Relaxed crystal structures

Ta6TeSe2 (C2/m), relaxed in r2SCAN+rVV10:
{"group": "C2/m", "cell": {"a": 14.404, "b": 4.783, "c": 10.49, "beta": 91.11}, "sites": [["Ta", "4i", 0.081, 0, 0.276], ["Ta", "4i", 0.084, 0, 0.5759], ["Ta", "4i", 0.2487, 0, 0.4281], ["Ta", "4i", 0.2526, 0, 0.7256], ["Ta", "4i", 0.4133, 0, 0.2729], ["Ta", "4i", 0.4176, 0, 0.5705], ["Te", "4i", 0.0883, 0, 0.8745], ["Se", "4i", 0.2446, 0, 0.1595], ["Se", "4i", 0.4196, 0, 0.8376]]}

Ge4TeSe3 (R-3m), relaxed in r2SCAN+rVV10:
{"group": "R-3m", "cell": {"a": 7.64, "c": 23.744}, "sites": [["Ge", "6c", 0, 0, 0.3731], ["Ge", "18h", 0.8311, 0.1689, 0.0404], ["Te", "6c", 0, 0, 0.1058], ["Se", "18h", 0.5001, 0.4999, 0.0953]]}

Pd2TeSe3 (P1), relaxed in r2SCAN+rVV10:
{"group": "P1", "cell": {"a": 5.829, "b": 6.001, "c": 4.279, "alpha": 111.55, "beta": 90.18, "gamma": 90.52}, "sites": [["Pd", "1a", 0, 0, 0], ["Pd", "1a", 0.4942, 0.5074, -0.0015], ["Te", "1a", 0.6028, 0.1764, 0.2224], ["Se", "1a", 0.3792, 0.8259, 0.7906], ["Se", "1a", 0.8838, 0.6711, 0.1794], ["Se", "1a", 0.1066, 0.336, 0.8301]]}

PdTeSe4 (P-1), relaxed in r2SCAN+rVV10:
{"group": "P-1", "cell": {"a": 6.076, "b": 6.069, "c": 4.233, "alpha": 104.82, "beta": 96.28, "gamma": 91.49}, "sites": [["Pd", "1a", 0, 0, 0], ["Te", "1e", 0.5, 0.5, 0], ["Se", "2i", 0.6401, 0.115, 0.2053], ["Se", "2i", 0.9399, 0.6604, 0.2013]]}

As2TeSe2 (Cm), relaxed in r2SCAN+rVV10:
{"group": "Cm", "cell": {"a": 6.481, "b": 11.763, "c": 4.366, "beta": 121.49}, "sites": [["As", "4b", 0.5, 0.1723, 0], ["Te", "2a", 0.5523, 0, 0.6537], ["Se", "4b", 0.0612, 0.1717, 0.6805]]}

As2TeSe2 (Cm), relaxed in r2SCAN:
{"group": "Cm", "cell": {"a": 6.493, "b": 11.763, "c": 4.981, "beta": 119.57}, "sites": [["As", "4b", 0.5, 0.1695, 0], ["Te", "2a", 0.5149, 0, 0.6668], ["Se", "4b", 0.0742, 0.1822, 0.7181]]}

Ge4TeSe3 (Pm), relaxed in r2SCAN+rVV10:
{"group": "Pm", "cell": {"a": 8.427, "b": 3.87, "c": 6.045, "beta": 91.27}, "sites": [["Ge", "1a", 0.105, 0, 0.988], ["Te", "1a", 0.0826, 0, 0.4358], ["Ge", "1b", 0.8637, 0.5, 0.5161], ["Se", "1b", 0.9066, 0.5, 0.9295], ["Ge", "1b", 0.3749, 0.5, 0.0653], ["Se", "1b", 0.4198, 0.5, 0.6554], ["Ge", "1a", 0.6121, 0, 0.5722], ["Se", "1a", 0.5672, 0, 0.1584]]}

Pd3TeSe5 (P21), relaxed in r2SCAN+rVV10:
{"group": "P2_1", "cell": {"a": 5.961, "b": 5.793, "c": 11.981, "beta": 96.29}, "sites": [["Pd", "2a", 0.25, -0.0072, 0.0002], ["Pd", "2a", 0.6008, 0.0047, 0.3233], ["Pd", "2a", 0.0929, 0.5, 0.3233], ["Te", "2a", 0.499, 0.6048, 0.3994], ["Se", "2a", 0.1439, 0.6057, 0.0601], ["Se", "2a", 0.6439, 0.8805, 0.06], ["Se", "2a", 0.7044, 0.3872, 0.2535], ["Se", "2a", 0.991, 0.8896, 0.3859], ["Se", "2a", 0.2054, 0.1123, 0.2653]]}

B2TeSe2 (Cmcm), relaxed in r2SCAN+rVV10:
{"group": "Cmcm", "cell": {"a": 10.607, "b": 5.943, "c": 7.634}, "sites": [["B", "8g", 0.1752, 0.6411, 0.25], ["Te", "4c", 0, 0.828, 0.25], ["Se", "8g", 0.1664, 0.3119, 0.25]]}

As4TeSe2 (Cm), relaxed in r2SCAN+rVV10:
{"group": "Cm", "cell": {"a": 12.874, "b": 7.754, "c": 4.147, "beta": 121.86}, "sites": [["As", "2a", 0.5, 0, 0], ["As", "4b", 0.2404, 0.2416, -0.0249], ["As", "2a", 0.2624, 0, 0.6018], ["Te", "2a", 0.7976, 0, 0.6734], ["Se", "4b", 0.0174, 0.2527, 0.6428]]}

Pd2TeSe3 (P1), relaxed in r2SCAN:
{"group": "P1", "cell": {"a": 5.832, "b": 6.016, "c": 4.485, "alpha": 110.49, "beta": 90.47, "gamma": 90.5}, "sites": [["Pd", "1a", 0, 0, 0], ["Pd", "1a", 0.494, 0.507, -0.0022], ["Te", "1a", 0.6036, 0.1739, 0.2095], ["Se", "1a", 0.3786, 0.8291, 0.8043], ["Se", "1a", 0.8845, 0.6677, 0.1665], ["Se", "1a", 0.1067, 0.3373, 0.8383]]}
